Relaxed structures from a DFT study of the gas-phase protolysis SiH3N(CH3)2 + HCl → SiH3Cl + HN(CH3)2

They can include metastable forms and fragments. Learned potentials proposed many of the starting structures.

The reactants' complex (2 C, 1 Cl, 10 H, 1 N and 1 Si atoms, singlet), relaxed in ωB97X-D3(BJ):
15
pbc="F F F"
C 0.976 -0.691 0.882
H 1.929 -0.141 0.949
H 0.552 -0.756 1.895
H 1.186 -1.714 0.518
N 0.052 0.027 0
C 0.574 0.175 -1.36
H 0.763 -0.803 -1.841
H -0.141 0.739 -1.976
H 1.519 0.741 -1.336
Si -1.639 -0.405 0.136
H -2.007 -0.319 1.569
H -1.891 -1.79 -0.354
H -2.411 0.554 -0.687
Cl 0.379 2.82 1.028
H 0.159 1.561 0.578
